Relaxed structures: R-3m RbLuO2(10-14) on R-3m BaGeF6(10-10)

2 cells of RbLuO2(10-14) on 1 of BaGeF6(10-10), with [1-210] along [0001]; the film is strained by +4.8% and −3.4% in the plane and +0.4% along its normal. The learned potential PET-MAD placed the film on the substrate, for up to three pairs of terminations. DFT then relaxed up to 6 Å on each side of the interface, with the rest of the substrate held and the rest of the film rigid, and the same atoms of each slab alone.

The interface (9 Ba, 54 F, 9 Ge, 16 Lu, 32 O and 16 Rb atoms), relaxed in r2SCAN+rVV10:
136
Lattice="7.0581 0 0 0 7.2708 0 0 0 53.76" pbc="T T F"
F 4.658 -0.001 7.055
F 6.936 1.235 7.732
F 6.95 6.05 7.726
Ge 5.839 0.001 8.397
Ba 2.263 0.004 8.593
F 4.759 1.268 9.171
F 0.053 3.642 9.199
F 4.768 5.995 9.166
F 2.269 2.406 9.756
F 2.269 4.872 9.76
F 6.872 0.002 9.918
Ge 1.195 3.638 10.544
Ba 4.772 3.637 10.589
F 2.435 0.002 11.283
F 0.179 2.378 11.346
F 0.178 4.895 11.349
F 2.341 3.635 11.938
F 4.593 1.245 11.991
F 4.596 6.026 11.988
Ba 7.042 0.003 12.678
Ge 3.525 7.27 12.728
F 2.45 1.254 13.443
F 4.803 3.635 13.37
F 2.45 6.017 13.443
F 6.961 2.381 14.094
F 6.961 4.889 14.094
F 4.608 0 14.167
Ba 2.353 3.635 14.818
Ge 5.882 3.635 14.818
F 0.098 0 15.469
F 4.803 2.381 15.542
F 4.803 4.889 15.542
F 2.255 1.254 16.193
F 2.255 6.017 16.193
F 6.961 3.635 16.266
Ge 1.176 0 16.917
Ba 4.705 0 16.917
F 0.098 1.254 17.641
F 2.45 3.635 17.568
F 0.098 6.017 17.641
F 4.608 2.381 18.292
F 4.608 4.889 18.292
F 2.255 0 18.365
Ba 0 3.635 19.016
Ge 3.529 3.635 19.016
F 4.803 0 19.667
F 2.45 2.381 19.74
F 2.45 4.889 19.74
F 6.961 1.254 20.391
F 6.961 6.017 20.391
F 4.608 3.635 20.464
Ge 5.884 0.005 21.125
Ba 2.348 0.037 21.15
F 4.76 5.99 21.745
F 4.802 1.222 21.872
F 6.865 3.213 22.352
F 7.044 7.216 22.478
F 2.218 2.379 22.613
F 1.658 4.791 23.068
Ba 4.432 3.859 23.305
Ge 1.002 3.186 23.685
F 2.96 7.233 23.855
F 5.398 6.446 24.188
F 0.461 1.672 24.405
F 4.607 1.676 24.73
F 6.807 4.06 24.704
F 2.221 3.378 24.99
Ge 4.19 0.005 25.202
Ba 0.8 6.418 25.472
F 3.616 5.61 25.601
F 5.524 0.137 26.426
F 2.927 0.613 26.352
Rb 6.066 3.28 27.845
Rb 2.613 3.361 27.903
O 0.79 5.845 27.884
O 4.305 5.713 28.484
Lu 6.006 7.049 28.687
Lu 2.623 7.085 28.668
O 0.773 1.218 28.827
O 4.328 1.223 28.875
O 2.525 7.081 30.749
O 6.101 7.072 30.774
Rb 0.788 4.744 30.859
Lu 0.784 1.249 31.036
Rb 4.311 4.792 31.024
Lu 4.318 1.271 31.07
O 2.554 2.613 31.345
O 6.076 2.614 31.346
O 0.786 1.179 33.256
O 4.315 1.179 33.256
Lu 2.55 2.628 33.542
Lu 6.079 2.628 33.542
Rb 2.551 6.267 33.548
Rb 6.08 6.267 33.548
O 0.786 4.082 33.835
O 4.314 4.082 33.835
O 2.551 2.634 35.763
O 6.08 2.634 35.763
Lu 0.786 4.082 36.049
Lu 4.315 4.082 36.049
Rb 0.786 0.451 36.055
Rb 4.315 0.451 36.055
O 2.55 5.537 36.342
O 6.079 5.537 36.342
O 0.786 4.088 38.27
O 4.315 4.088 38.27
Rb 2.551 1.906 38.562
Rb 6.08 1.906 38.562
Lu 2.55 5.537 38.556
Lu 6.079 5.537 38.556
O 0.786 6.992 38.849
O 4.314 6.992 38.849
O 2.551 5.543 40.777
O 6.08 5.543 40.777
Rb 0.786 3.361 41.069
Rb 4.315 3.361 41.069
Lu 0.786 6.992 41.063
Lu 4.315 6.992 41.063
O 2.55 1.176 41.356
O 6.079 1.176 41.356
O 0.786 6.991 43.288
O 4.315 6.991 43.288
Lu 2.55 1.095 43.603
Lu 6.079 1.095 43.603
Rb 2.552 4.842 43.644
Rb 6.082 4.842 43.644
O 0.785 2.56 43.85
O 4.314 2.56 43.85
O 2.551 1.139 45.816
O 6.08 1.139 45.816
Lu 0.785 2.663 45.952
Lu 4.314 2.663 45.952
O 2.55 3.955 46.263
O 6.079 3.955 46.263
Rb 0.789 6.256 46.621
Rb 4.318 6.256 46.621

The strained slab of R-3m RbLuO2(10-14) alone (16 Lu, 32 O and 16 Rb atoms), relaxed in r2SCAN+rVV10:
64
Lattice="7.0581 0 0 0 7.2708 0 0 0 32" pbc="T T F"
Rb 2.563 3.328 6.803
Rb 6.092 3.329 6.799
O 0.797 5.658 7.096
O 4.326 5.658 7.097
Lu 2.561 6.946 7.405
Lu 6.09 6.946 7.406
O 0.797 1.156 7.526
O 4.326 1.156 7.526
O 2.561 7.042 9.475
O 6.091 7.042 9.476
Lu 0.797 1.219 9.733
Lu 4.326 1.219 9.733
Rb 0.797 4.751 9.708
Rb 4.327 4.753 9.71
O 2.562 2.576 10.031
O 6.09 2.576 10.031
O 0.797 1.138 11.948
O 4.326 1.138 11.948
Lu 2.561 2.587 12.234
Lu 6.09 2.587 12.234
Rb 2.561 6.226 12.24
Rb 6.09 6.226 12.24
O 0.796 4.041 12.527
O 4.325 4.041 12.527
O 2.561 2.593 14.455
O 6.09 2.593 14.455
Rb 0.797 0.41 14.747
Rb 4.326 0.41 14.747
Lu 0.796 4.041 14.741
Lu 4.325 4.041 14.741
O 2.561 5.496 15.034
O 6.09 5.496 15.034
O 0.797 4.048 16.962
O 4.326 4.048 16.962
Lu 2.561 5.496 17.248
Lu 6.09 5.496 17.248
Rb 2.561 1.865 17.254
Rb 6.09 1.865 17.254
O 0.796 6.951 17.541
O 4.325 6.951 17.541
O 2.561 5.502 19.469
O 6.09 5.502 19.469
Rb 0.797 3.32 19.761
Rb 4.326 3.32 19.761
Lu 0.796 6.951 19.755
Lu 4.325 6.951 19.755
O 2.561 1.135 20.048
O 6.09 1.135 20.048
O 0.797 6.95 21.98
O 4.326 6.95 21.98
Lu 2.56 1.054 22.296
Lu 6.089 1.054 22.296
Rb 2.563 4.801 22.336
Rb 6.092 4.801 22.336
O 0.796 2.519 22.543
O 4.325 2.519 22.543
O 2.562 1.098 24.508
O 6.091 1.098 24.508
Lu 0.796 2.622 24.644
Lu 4.325 2.622 24.644
O 2.56 3.914 24.956
O 6.089 3.914 24.956
Rb 0.8 6.215 25.313
Rb 4.329 6.215 25.313
